Relaxed structures from a DFT study of these cases:
- a 2-atom Ag cluster on bare α-Al2O3(0001)
- a single Ag adatom on bare α-Al2O3(0001)
- a 3-atom Ag cluster on bare α-Al2O3(0001)
- a 4-atom Ag cluster on bare α-Al2O3(0001)
- a 5-atom Ag cluster on bare α-Al2O3(0001)
- a 6-atom Ag cluster on bare α-Al2O3(0001)

They can include metastable forms and reference structures, such as a clean host or a free molecule. Learned potentials proposed many of the starting structures, and made any amorphous part.

A slab (Ag4Al56O84), relaxed in r2SCAN+rVV10 with the first 35 atoms held:
144
Lattice="12.5758 0 0 -6.2879 10.891 0 0 0 25.3" pbc="T T F"
Al 0.001 0 2
Al 8.085 1.556 2
Al 3.594 3.112 2
Al -0.897 4.668 2
Al 7.187 6.224 2
Al 2.696 7.78 2
Al -1.796 9.336 2
O 11.002 0.59 2.137
O 1.299 1.069 2.137
O 3.871 1.453 2.137
O 6.511 2.146 2.137
O 9.383 2.625 2.137
O -0.621 3.009 2.137
O 2.019 3.702 2.137
O 4.892 4.181 2.137
O 7.464 4.565 2.137
O -2.472 5.258 2.137
O 0.401 5.737 2.137
O 2.972 6.121 2.137
O 5.612 6.814 2.137
O -4.091 7.293 2.137
O -1.519 7.677 2.137
O 1.121 8.369 2.137
O 3.994 8.848 2.137
O 6.565 9.233 2.137
O -3.37 9.925 2.137
O -0.498 10.404 2.137
O 2.074 10.789 2.137
Al 5.39 1.038 3.002
Al 0.899 2.593 3.002
Al 8.984 4.149 3.002
Al 4.492 5.705 3.002
Al 0.001 7.261 3.002
Al -4.49 8.817 3.002
Al 3.594 10.373 3.002
Al 2.698 0.517 3.286
Al 10.782 2.079 3.283
Al 6.289 3.629 3.281
Al 1.792 5.187 3.285
Al -2.692 6.741 3.287
Al 5.393 8.298 3.285
Al 0.894 9.855 3.282
O 4.279 0.063 4.281
O 6.801 0.559 4.276
O 9.594 0.927 4.272
O -0.227 1.603 4.299
O 2.287 2.111 4.276
O 5.095 2.501 4.283
O 7.871 3.185 4.263
O 10.389 3.672 4.275
O 0.607 4.04 4.279
O 3.378 4.73 4.283
O 5.887 5.242 4.279
O 8.701 5.605 4.276
O -1.104 6.287 4.276
O 1.414 6.78 4.29
O 4.199 7.168 4.298
O 6.961 7.834 4.295
O -3.09 8.339 4.286
O -0.282 8.708 4.277
O 2.483 9.396 4.282
O 4.996 9.901 4.29
O -4.777 10.263 4.282
Al 8.087 1.579 5.144
Al 3.57 3.099 5.177
Al -0.9 4.671 5.179
Al 7.205 6.213 5.181
Al 2.682 7.789 5.204
Al -1.787 9.333 5.181
Al -6.27 10.875 5.191
Al 4.489 5.71 5.528
Al 3.588 10.378 5.532
Al 5.386 1.032 5.612
Al 0.883 2.59 5.593
Al 8.996 4.155 5.614
Al -0.002 7.255 5.591
Al -4.483 8.813 5.596
O 6.707 2.045 6.418
O 9.204 2.51 6.436
O 7.458 4.788 6.441
O 8.404 0.086 6.504
O 1.095 0.968 6.49
O 3.866 1.683 6.459
O -0.62 3.213 6.483
O 2.185 3.581 6.47
O 4.713 4.136 6.504
O -2.278 5.16 6.455
O 0.223 5.638 6.482
O 3.023 6.315 6.518
O 8.288 7.191 6.482
O -1.506 7.881 6.486
O 1.299 8.243 6.482
O 3.804 8.809 6.513
O 6.579 9.438 6.481
O -3.193 9.818 6.482
O -0.675 10.292 6.457
O 11.102 0.453 6.558
O 5.731 6.663 6.554
Al 6.315 3.614 7.414
Al 2.723 0.522 7.493
Al 10.753 2.121 7.509
Al 1.78 5.168 7.5
Al -2.693 6.728 7.487
Al 5.407 8.308 7.535
Al 0.874 9.868 7.498
Al 8.065 1.586 7.696
Al 0.019 0.006 7.793
Al 3.599 3.088 7.771
Al -0.923 4.67 7.763
Al 7.225 6.191 7.788
Al 2.677 7.797 7.816
Al -1.79 9.359 7.765
Al 4.49 5.716 8.304
Al 3.608 10.388 8.318
O 7.734 3.134 8.531
O 4.128 0.002 8.608
O 6.932 0.499 8.577
O -0.411 1.536 8.635
O 2.468 2.002 8.637
O 5.149 2.657 8.571
O -2.053 3.58 8.611
O 0.604 4.25 8.632
O 3.202 4.63 8.591
O 6.06 5.083 8.64
O 8.732 5.77 8.613
O -1.299 6.193 8.635
O 1.56 6.668 8.633
O 4.216 7.368 8.612
O 6.813 7.731 8.636
O -2.906 8.23 8.625
O -0.279 8.931 8.642
O 2.286 9.344 8.608
O 5.177 9.79 8.624
O -4.748 10.474 8.64
O 9.553 1.152 8.652
Al 0.893 2.597 8.784
Al -0.01 7.269 8.771
Al -4.479 8.813 8.792
Al 5.39 1.035 9.164
Al 9.002 4.16 9.169
Ag 6.321 3.62 10.598
Ag 8.129 1.558 10.694
Ag 5.613 1.222 11.732
Ag 8.791 3.998 11.734

A slab (Ag4Al56O84), relaxed in r2SCAN+rVV10 with the first 35 atoms held:
144
Lattice="12.5758 0 0 -6.2879 10.891 0 0 0 25.3" pbc="T T F"
Al 0.001 0 2
Al 8.085 1.556 2
Al 3.594 3.112 2
Al -0.897 4.668 2
Al 7.187 6.224 2
Al 2.696 7.78 2
Al -1.796 9.336 2
O 11.002 0.59 2.137
O 1.299 1.069 2.137
O 3.871 1.453 2.137
O 6.511 2.146 2.137
O 9.383 2.625 2.137
O -0.621 3.009 2.137
O 2.019 3.702 2.137
O 4.892 4.181 2.137
O 7.464 4.565 2.137
O -2.472 5.258 2.137
O 0.401 5.737 2.137
O 2.972 6.121 2.137
O 5.612 6.814 2.137
O -4.091 7.293 2.137
O -1.519 7.677 2.137
O 1.121 8.369 2.137
O 3.994 8.848 2.137
O 6.565 9.233 2.137
O -3.37 9.925 2.137
O -0.498 10.404 2.137
O 2.074 10.789 2.137
Al 5.39 1.038 3.002
Al 0.899 2.593 3.002
Al 8.984 4.149 3.002
Al 4.492 5.705 3.002
Al 0.001 7.261 3.002
Al -4.49 8.817 3.002
Al 3.594 10.373 3.002
Al 2.698 0.526 3.283
Al 10.78 2.079 3.285
Al 6.287 3.628 3.285
Al 1.795 5.184 3.288
Al -2.69 6.736 3.284
Al 5.385 8.299 3.28
Al 0.901 9.854 3.285
O 4.266 0.044 4.3
O 6.787 0.558 4.284
O 9.594 0.932 4.282
O -0.22 1.625 4.269
O 2.301 2.113 4.274
O 5.098 2.484 4.281
O 7.867 3.18 4.284
O 10.375 3.683 4.276
O 0.611 4.049 4.278
O 3.384 4.733 4.277
O 5.89 5.225 4.278
O 8.689 5.62 4.296
O -1.112 6.287 4.281
O 1.407 6.785 4.285
O 4.207 7.158 4.282
O 6.976 7.834 4.284
O -3.087 8.345 4.289
O -0.277 8.711 4.28
O 2.487 9.398 4.282
O 5.011 9.892 4.291
O -4.783 10.26 4.273
Al 0.004 0.033 5.166
Al 8.083 1.561 5.179
Al 3.585 3.111 5.18
Al -0.898 4.666 5.183
Al 7.164 6.208 5.184
Al 2.699 7.778 5.18
Al -1.766 9.315 5.192
Al -4.491 8.818 5.491
Al 5.381 1.037 5.592
Al 0.899 2.607 5.624
Al 8.991 4.155 5.596
Al 4.479 5.694 5.586
Al 0.013 7.249 5.595
Al 3.594 10.376 5.59
O 1.11 0.952 6.433
O -0.636 3.23 6.447
O 2.216 3.604 6.446
O 8.369 0.104 6.478
O 11.189 0.467 6.468
O 3.874 1.655 6.477
O 6.681 2.034 6.477
O 9.198 2.531 6.48
O 4.712 4.089 6.484
O 7.475 4.794 6.482
O -2.301 5.157 6.487
O 0.222 5.64 6.483
O 2.991 6.329 6.497
O 5.783 6.694 6.474
O 8.295 7.278 6.548
O -1.494 7.887 6.473
O 1.305 8.259 6.483
O 3.817 8.749 6.473
O 6.637 9.398 6.524
O -0.704 10.302 6.488
O -3.284 9.773 6.558
Al 5.373 8.29 7.445
Al 2.672 0.575 7.508
Al 10.807 2.09 7.489
Al 6.274 3.625 7.48
Al 1.783 5.151 7.499
Al -2.653 6.728 7.521
Al 0.907 9.853 7.484
Al 0.003 0.062 7.749
Al 8.09 1.559 7.756
Al 3.555 3.106 7.768
Al -0.866 4.635 7.774
Al 7.184 6.206 7.788
Al 2.693 7.773 7.766
Al -1.776 9.33 7.806
Al -4.453 8.818 8.112
O 6.961 0.451 8.621
O 9.61 1.146 8.624
O -0.364 1.57 8.589
O 2.414 2.023 8.591
O 5.098 2.7 8.622
O 7.68 3.083 8.621
O -2.019 3.558 8.632
O 0.639 4.2 8.604
O 3.187 4.631 8.635
O 6.058 5.117 8.642
O 8.708 5.796 8.631
O -1.272 6.17 8.642
O 1.586 6.665 8.639
O 4.23 7.37 8.645
O 6.797 7.777 8.592
O -2.914 8.216 8.599
O -0.252 8.908 8.641
O 2.312 9.306 8.629
O 5.163 9.796 8.591
O -4.78 10.456 8.61
O -2.198 10.872 8.629
Al 5.387 1.047 8.79
Al 8.986 4.141 8.794
Al 4.478 5.696 8.757
Al 0.014 7.247 8.814
Al 3.593 10.387 8.825
Al 0.898 2.6 9.25
Ag 6.102 8.547 10.644
Ag 0.957 0.156 10.85
Ag 0.911 2.622 11.788
Ag 6.03 9.843 12.89

A slab (Ag4Al56O84), relaxed in r2SCAN+rVV10 with the first 35 atoms held:
144
Lattice="12.5758 0 0 -6.2879 10.891 0 0 0 25.3" pbc="T T F"
Al 0.001 0 2
Al 8.085 1.556 2
Al 3.594 3.112 2
Al -0.897 4.668 2
Al 7.187 6.224 2
Al 2.696 7.78 2
Al -1.796 9.336 2
O 11.002 0.59 2.137
O 1.299 1.069 2.137
O 3.871 1.453 2.137
O 6.511 2.146 2.137
O 9.383 2.625 2.137
O -0.621 3.009 2.137
O 2.019 3.702 2.137
O 4.892 4.181 2.137
O 7.464 4.565 2.137
O -2.472 5.258 2.137
O 0.401 5.737 2.137
O 2.972 6.121 2.137
O 5.612 6.814 2.137
O -4.091 7.293 2.137
O -1.519 7.677 2.137
O 1.121 8.369 2.137
O 3.994 8.848 2.137
O 6.565 9.233 2.137
O -3.37 9.925 2.137
O -0.498 10.404 2.137
O 2.074 10.789 2.137
Al 5.39 1.038 3.002
Al 0.899 2.593 3.002
Al 8.984 4.149 3.002
Al 4.492 5.705 3.002
Al 0.001 7.261 3.002
Al -4.49 8.817 3.002
Al 3.594 10.373 3.002
Al 2.694 0.522 3.286
Al 10.779 2.073 3.286
Al 6.287 3.634 3.288
Al 1.802 5.181 3.283
Al -2.701 6.742 3.284
Al 5.394 8.296 3.285
Al 0.902 9.859 3.28
O 4.276 0.066 4.279
O 6.791 0.558 4.282
O 9.59 0.927 4.283
O -0.215 1.623 4.285
O 2.298 2.124 4.281
O 5.103 2.483 4.277
O 7.868 3.17 4.285
O 10.379 3.665 4.28
O 0.6 4.064 4.299
O 3.375 4.731 4.273
O 5.897 5.228 4.277
O 8.697 5.6 4.281
O -1.11 6.282 4.288
O 1.397 6.794 4.274
O 4.213 7.159 4.269
O 6.986 7.846 4.276
O -3.069 8.337 4.296
O -0.295 8.714 4.283
O 2.468 9.385 4.293
O 4.993 9.896 4.283
O -4.772 10.268 4.284
Al 0.005 -0.001 5.179
Al 8.082 1.555 5.181
Al 3.598 3.12 5.179
Al -0.929 4.653 5.194
Al 7.186 6.226 5.183
Al 2.724 7.759 5.168
Al -1.798 9.363 5.185
Al 0.002 7.262 5.487
Al 5.388 1.053 5.587
Al 0.902 2.601 5.592
Al 8.967 4.145 5.595
Al 4.505 5.699 5.624
Al -4.49 8.808 5.596
Al 3.595 10.371 5.589
O 4.709 4.059 6.446
O 2.966 6.344 6.434
O 5.811 6.717 6.447
O 8.365 0.098 6.477
O 11.175 0.48 6.479
O 1.116 0.977 6.477
O 3.88 1.655 6.483
O 6.682 2.026 6.495
O 9.196 2.521 6.483
O -0.607 3.24 6.489
O 2.192 3.598 6.475
O 7.469 4.77 6.483
O -2.303 5.132 6.473
O 8.314 7.195 6.486
O -1.436 7.849 6.547
O 1.221 8.222 6.533
O 3.791 8.749 6.472
O 6.576 9.44 6.48
O -3.178 9.801 6.482
O -0.687 10.316 6.476
O 0.225 5.737 6.555
Al 2.697 0.535 7.48
Al 10.775 2.07 7.484
Al 6.265 3.662 7.498
Al 1.858 5.178 7.505
Al -2.726 6.715 7.522
Al 5.39 8.266 7.491
Al 0.9 9.876 7.456
Al 8.08 1.563 7.766
Al 3.608 3.148 7.766
Al -0.912 4.655 7.808
Al 7.144 6.214 7.774
Al 2.748 7.747 7.757
Al -1.811 9.349 7.788
Al 6.288 10.885 7.756
Al -0.015 7.231 8.094
O 6.961 0.435 8.644
O 9.599 1.127 8.628
O -0.395 1.526 8.621
O 2.484 2.016 8.621
O 5.113 2.707 8.634
O 7.675 3.075 8.637
O -2.039 3.546 8.642
O 0.635 4.247 8.627
O 3.241 4.678 8.588
O 6.014 5.128 8.603
O 8.677 5.797 8.642
O -1.303 6.201 8.596
O 1.563 6.687 8.607
O 4.239 7.309 8.591
O 6.789 7.751 8.631
O -2.927 8.234 8.63
O -0.258 8.895 8.595
O 2.307 9.299 8.603
O 5.169 9.775 8.623
O -4.763 10.48 8.621
O -2.191 10.868 8.643
Al 5.389 1.057 8.757
Al 0.908 2.591 8.789
Al 8.965 4.146 8.814
Al -4.499 8.82 8.794
Al 3.604 10.366 8.812
Al 4.499 5.7 9.252
Ag 0.681 8.983 10.668
Ag 2.322 6.79 10.85
Ag 4.506 5.654 11.792
Ag 1.737 8.328 12.944

A slab (Ag4Al56O84), relaxed in PBEsol with the first 35 atoms held:
144
Lattice="12.5758 0 0 -6.2879 10.891 0 0 0 25.3" pbc="T T F"
Al 0.001 0 2
Al 8.085 1.556 2
Al 3.594 3.112 2
Al -0.897 4.668 2
Al 7.187 6.224 2
Al 2.696 7.78 2
Al -1.796 9.336 2
O 11.002 0.59 2.137
O 1.299 1.069 2.137
O 3.871 1.453 2.137
O 6.511 2.146 2.137
O 9.383 2.625 2.137
O -0.621 3.009 2.137
O 2.019 3.702 2.137
O 4.892 4.181 2.137
O 7.464 4.565 2.137
O -2.472 5.258 2.137
O 0.401 5.737 2.137
O 2.972 6.121 2.137
O 5.612 6.814 2.137
O -4.091 7.293 2.137
O -1.519 7.677 2.137
O 1.121 8.369 2.137
O 3.994 8.848 2.137
O 6.565 9.233 2.137
O -3.37 9.925 2.137
O -0.498 10.404 2.137
O 2.074 10.789 2.137
Al 5.39 1.038 3.002
Al 0.899 2.593 3.002
Al 8.984 4.149 3.002
Al 4.492 5.705 3.002
Al 0.001 7.261 3.002
Al -4.49 8.817 3.002
Al 3.594 10.373 3.002
Al 2.698 0.517 3.298
Al 10.782 2.08 3.296
Al 6.289 3.629 3.293
Al 1.792 5.186 3.297
Al -2.692 6.741 3.299
Al 5.394 8.298 3.297
Al 0.894 9.855 3.294
O 4.278 0.065 4.291
O 6.8 0.557 4.286
O 9.596 0.927 4.28
O -0.229 1.605 4.31
O 2.285 2.109 4.285
O 5.097 2.501 4.293
O 7.87 3.188 4.272
O 10.388 3.67 4.286
O 0.608 4.041 4.289
O 3.376 4.731 4.292
O 5.887 5.241 4.287
O 8.704 5.606 4.286
O -1.105 6.289 4.285
O 1.414 6.778 4.3
O 4.2 7.169 4.307
O 6.96 7.835 4.306
O -3.09 8.338 4.297
O -0.28 8.708 4.286
O 2.482 9.397 4.291
O 4.997 9.899 4.299
O -4.774 10.263 4.292
Al 8.087 1.581 5.157
Al 3.57 3.098 5.191
Al -0.901 4.671 5.195
Al 7.205 6.213 5.197
Al 2.681 7.789 5.219
Al -1.785 9.333 5.197
Al -6.27 10.875 5.207
Al 4.488 5.71 5.539
Al 3.588 10.378 5.543
Al 5.386 1.032 5.628
Al 0.882 2.59 5.607
Al 8.996 4.155 5.631
Al -0.002 7.255 5.606
Al -4.481 8.813 5.611
O 6.708 2.046 6.435
O 8.406 0.084 6.524
O 1.095 0.97 6.511
O 3.865 1.684 6.477
O 9.206 2.507 6.452
O -0.621 3.212 6.506
O 2.182 3.582 6.49
O 4.714 4.138 6.522
O 7.457 4.791 6.459
O -2.278 5.161 6.475
O 0.223 5.639 6.503
O 3.024 6.314 6.536
O 8.289 7.193 6.505
O -1.504 7.88 6.508
O 1.298 8.243 6.502
O 3.806 8.81 6.532
O 6.581 9.437 6.502
O -3.192 9.821 6.506
O -0.673 10.291 6.476
O 11.099 0.453 6.58
O 5.728 6.661 6.577
Al 6.315 3.614 7.44
Al 2.726 0.525 7.525
Al 10.749 2.123 7.541
Al 1.78 5.169 7.529
Al -2.693 6.727 7.518
Al 0.875 9.868 7.527
Al 5.406 8.308 7.566
Al 8.065 1.586 7.723
Al 0.017 0.006 7.823
Al 3.6 3.089 7.798
Al -0.926 4.671 7.792
Al 7.226 6.187 7.82
Al 2.68 7.797 7.846
Al -1.786 9.364 7.795
Al 4.491 5.715 8.298
Al 3.607 10.388 8.312
O 6.939 0.494 8.613
O 5.152 2.665 8.605
O 7.733 3.138 8.554
O 3.198 4.631 8.622
O 4.219 7.369 8.646
O 2.284 9.344 8.641
O 4.127 0.005 8.652
O 9.553 1.155 8.689
O -0.421 1.533 8.67
O 2.475 1.999 8.674
O -2.049 3.577 8.654
O 0.604 4.261 8.668
O 6.061 5.077 8.677
O 8.734 5.777 8.656
O -1.308 6.19 8.673
O 1.568 6.663 8.669
O 6.805 7.727 8.671
O -2.896 8.227 8.66
O -0.275 8.941 8.679
O 5.178 9.787 8.659
O -4.746 10.485 8.676
Al 0.891 2.599 8.773
Al -0.009 7.269 8.764
Al -4.477 8.814 8.784
Al 5.398 1.042 9.212
Al 8.999 4.16 9.218
Ag 6.344 3.619 10.622
Ag 8.133 1.578 10.714
Ag 5.648 1.251 11.774
Ag 8.782 3.987 11.779

A slab (Ag4Al56O84), relaxed in rev-vdW-DF2 with the first 35 atoms held:
144
Lattice="12.5758 0 0 -6.2879 10.891 0 0 0 25.3" pbc="T T F"
Al 0.001 0 2
Al 8.085 1.556 2
Al 3.594 3.112 2
Al -0.897 4.668 2
Al 7.187 6.224 2
Al 2.696 7.78 2
Al -1.796 9.336 2
O 11.002 0.59 2.137
O 1.299 1.069 2.137
O 3.871 1.453 2.137
O 6.511 2.146 2.137
O 9.383 2.625 2.137
O -0.621 3.009 2.137
O 2.019 3.702 2.137
O 4.892 4.181 2.137
O 7.464 4.565 2.137
O -2.472 5.258 2.137
O 0.401 5.737 2.137
O 2.972 6.121 2.137
O 5.612 6.814 2.137
O -4.091 7.293 2.137
O -1.519 7.677 2.137
O 1.121 8.369 2.137
O 3.994 8.848 2.137
O 6.565 9.233 2.137
O -3.37 9.925 2.137
O -0.498 10.404 2.137
O 2.074 10.789 2.137
Al 5.39 1.038 3.002
Al 0.899 2.593 3.002
Al 8.984 4.149 3.002
Al 4.492 5.705 3.002
Al 0.001 7.261 3.002
Al -4.49 8.817 3.002
Al 3.594 10.373 3.002
Al 2.697 0.518 3.304
Al 10.781 2.078 3.303
Al 6.289 3.63 3.3
Al 1.794 5.186 3.304
Al -2.693 6.741 3.305
Al 5.392 8.298 3.305
Al 0.896 9.854 3.301
O 4.275 0.063 4.3
O 6.796 0.555 4.293
O 9.598 0.929 4.293
O -0.223 1.611 4.31
O 2.292 2.112 4.296
O 5.1 2.497 4.299
O 7.87 3.182 4.287
O 10.388 3.67 4.297
O 0.611 4.045 4.299
O 3.376 4.731 4.303
O 5.888 5.235 4.299
O 8.701 5.605 4.297
O -1.108 6.289 4.295
O 1.409 6.78 4.305
O 4.204 7.164 4.311
O 6.962 7.838 4.311
O -3.09 8.338 4.304
O -0.282 8.71 4.297
O 2.48 9.399 4.302
O 4.997 9.896 4.308
O -4.776 10.267 4.302
Al 8.087 1.567 5.168
Al 3.581 3.103 5.198
Al -0.9 4.672 5.201
Al 7.197 6.217 5.202
Al 2.688 7.786 5.21
Al -1.789 9.333 5.205
Al -6.279 10.885 5.209
Al 5.385 1.031 5.635
Al 0.892 2.593 5.619
Al 8.993 4.152 5.64
Al 4.488 5.708 5.59
Al -0.003 7.259 5.62
Al -4.484 8.815 5.622
Al 3.592 10.377 5.597
O 8.384 0.095 6.529
O 1.109 0.973 6.526
O 3.867 1.675 6.497
O 6.702 2.045 6.46
O 9.208 2.505 6.483
O -0.615 3.213 6.518
O 2.189 3.588 6.512
O 4.715 4.109 6.529
O 7.453 4.784 6.486
O -2.281 5.159 6.494
O 0.222 5.641 6.518
O 2.998 6.32 6.539
O 8.296 7.194 6.519
O -1.508 7.88 6.524
O 1.296 8.257 6.517
O 3.81 8.775 6.532
O 6.576 9.439 6.518
O -3.194 9.819 6.52
O -0.675 10.293 6.495
O 11.14 0.474 6.564
O 5.757 6.678 6.569
Al 6.307 3.61 7.449
Al 2.722 0.522 7.533
Al 10.764 2.111 7.531
Al 1.783 5.173 7.527
Al -2.693 6.73 7.527
Al 5.403 8.303 7.54
Al 0.876 9.871 7.525
Al 8.066 1.577 7.74
Al 0.016 0.009 7.818
Al 3.603 3.089 7.806
Al -0.921 4.669 7.806
Al 7.219 6.197 7.82
Al 2.678 7.791 7.819
Al -1.79 9.357 7.811
O 6.942 0.49 8.648
O 5.149 2.667 8.641
O 7.727 3.128 8.594
Al 4.479 5.723 8.598
Al 3.605 10.371 8.644
O 9.552 1.156 8.741
O -0.418 1.528 8.697
O 2.476 2.002 8.698
O -2.047 3.568 8.663
O 0.608 4.256 8.688
O 3.191 4.619 8.673
O 6.068 5.088 8.727
O 8.726 5.777 8.669
O -1.302 6.189 8.697
O 1.573 6.667 8.688
O 4.209 7.392 8.685
O 6.797 7.729 8.692
O -2.904 8.228 8.688
O -0.275 8.935 8.698
O 2.274 9.319 8.683
O 5.194 9.783 8.693
O -4.754 10.48 8.695
O -2.165 10.889 8.67
Al 0.893 2.595 8.849
Al -0.004 7.266 8.844
Al -4.484 8.813 8.855
Al 5.391 1.034 9.219
Al 9.004 4.161 9.213
Ag 6.336 3.633 10.701
Ag 8.134 1.583 10.814
Ag 5.585 1.205 11.813
Ag 8.845 4.052 11.807

A slab (Ag4Al56O84), relaxed in PBEsol with the first 35 atoms held:
144
Lattice="12.5758 0 0 -6.2879 10.891 0 0 0 25.3" pbc="T T F"
Al 0.001 0 2
Al 8.085 1.556 2
Al 3.594 3.112 2
Al -0.897 4.668 2
Al 7.187 6.224 2
Al 2.696 7.78 2
Al -1.796 9.336 2
O 11.002 0.59 2.137
O 1.299 1.069 2.137
O 3.871 1.453 2.137
O 6.511 2.146 2.137
O 9.383 2.625 2.137
O -0.621 3.009 2.137
O 2.019 3.702 2.137
O 4.892 4.181 2.137
O 7.464 4.565 2.137
O -2.472 5.258 2.137
O 0.401 5.737 2.137
O 2.972 6.121 2.137
O 5.612 6.814 2.137
O -4.091 7.293 2.137
O -1.519 7.677 2.137
O 1.121 8.369 2.137
O 3.994 8.848 2.137
O 6.565 9.233 2.137
O -3.37 9.925 2.137
O -0.498 10.404 2.137
O 2.074 10.789 2.137
Al 5.39 1.038 3.002
Al 0.899 2.593 3.002
Al 8.984 4.149 3.002
Al 4.492 5.705 3.002
Al 0.001 7.261 3.002
Al -4.49 8.817 3.002
Al 3.594 10.373 3.002
Al 2.698 0.526 3.295
Al 10.781 2.079 3.297
Al 6.287 3.628 3.297
Al 1.795 5.183 3.3
Al -2.69 6.736 3.296
Al 5.385 8.299 3.292
Al 0.901 9.854 3.297
O 4.265 0.045 4.308
O 6.786 0.557 4.293
O 9.596 0.933 4.291
O -0.221 1.626 4.279
O 2.3 2.111 4.283
O 5.1 2.485 4.29
O 7.866 3.182 4.293
O 10.374 3.681 4.285
O 0.612 4.049 4.287
O 3.383 4.735 4.285
O 5.89 5.224 4.288
O 8.691 5.62 4.305
O -1.113 6.288 4.291
O 1.407 6.782 4.295
O 4.21 7.158 4.292
O 6.973 7.835 4.293
O -3.087 8.342 4.298
O -0.276 8.711 4.289
O 2.486 9.399 4.291
O 5.011 9.89 4.301
O -4.782 10.26 4.282
Al 0.005 0.033 5.18
Al 8.083 1.56 5.19
Al 3.584 3.112 5.191
Al -0.899 4.665 5.197
Al 7.166 6.208 5.198
Al 2.699 7.779 5.193
Al -1.768 9.316 5.205
Al -4.491 8.818 5.506
Al 5.381 1.037 5.604
Al 0.899 2.606 5.64
Al 8.991 4.154 5.608
Al 4.48 5.695 5.597
Al 0.013 7.248 5.608
Al 3.594 10.376 5.602
O 8.37 0.102 6.495
O 11.188 0.467 6.49
O 1.112 0.949 6.451
O 3.875 1.655 6.495
O 6.68 2.034 6.495
O 9.2 2.531 6.498
O -0.638 3.229 6.463
O 2.217 3.606 6.462
O 4.713 4.093 6.505
O 7.476 4.792 6.5
O -2.303 5.156 6.506
O 0.223 5.639 6.505
O 2.994 6.326 6.518
O 5.781 6.694 6.498
O -1.495 7.885 6.492
O 1.303 8.258 6.501
O 3.817 8.752 6.493
O 6.638 9.397 6.549
O -0.702 10.303 6.505
O 8.293 7.275 6.565
O -3.282 9.776 6.574
Al 2.672 0.576 7.532
Al 10.808 2.09 7.513
Al 6.275 3.626 7.505
Al 1.782 5.146 7.527
Al -2.654 6.727 7.546
Al 5.371 8.292 7.477
Al 0.904 9.853 7.507
Al 0.006 0.063 7.779
Al 8.09 1.559 7.778
Al 3.554 3.107 7.792
Al -0.865 4.631 7.801
Al 7.185 6.206 7.813
Al 2.691 7.772 7.79
Al -1.779 9.33 7.829
Al -4.455 8.82 8.14
O -0.368 1.571 8.622
O 2.418 2.021 8.622
O 0.64 4.198 8.641
O 6.794 7.776 8.634
O -2.914 8.213 8.631
O 5.173 9.791 8.631
O 6.969 0.445 8.651
O 9.611 1.156 8.655
O 5.098 2.71 8.653
O 7.67 3.078 8.653
O -2.013 3.551 8.667
O 3.178 4.627 8.67
O 6.067 5.111 8.674
Al 4.479 5.697 8.723
O 8.709 5.805 8.665
O -1.282 6.164 8.677
O 1.592 6.657 8.671
O 4.229 7.38 8.675
O -0.253 8.917 8.673
O 2.3 9.302 8.661
O -4.776 10.464 8.651
O -2.206 10.869 8.658
Al 5.387 1.048 8.778
Al 8.985 4.14 8.782
Al 0.012 7.246 8.803
Al 3.591 10.386 8.812
Al 0.901 2.594 9.295
Ag 6.211 8.561 10.683
Ag 0.951 0.188 10.885
Ag 0.944 2.635 11.825
Ag 6.253 9.768 12.966
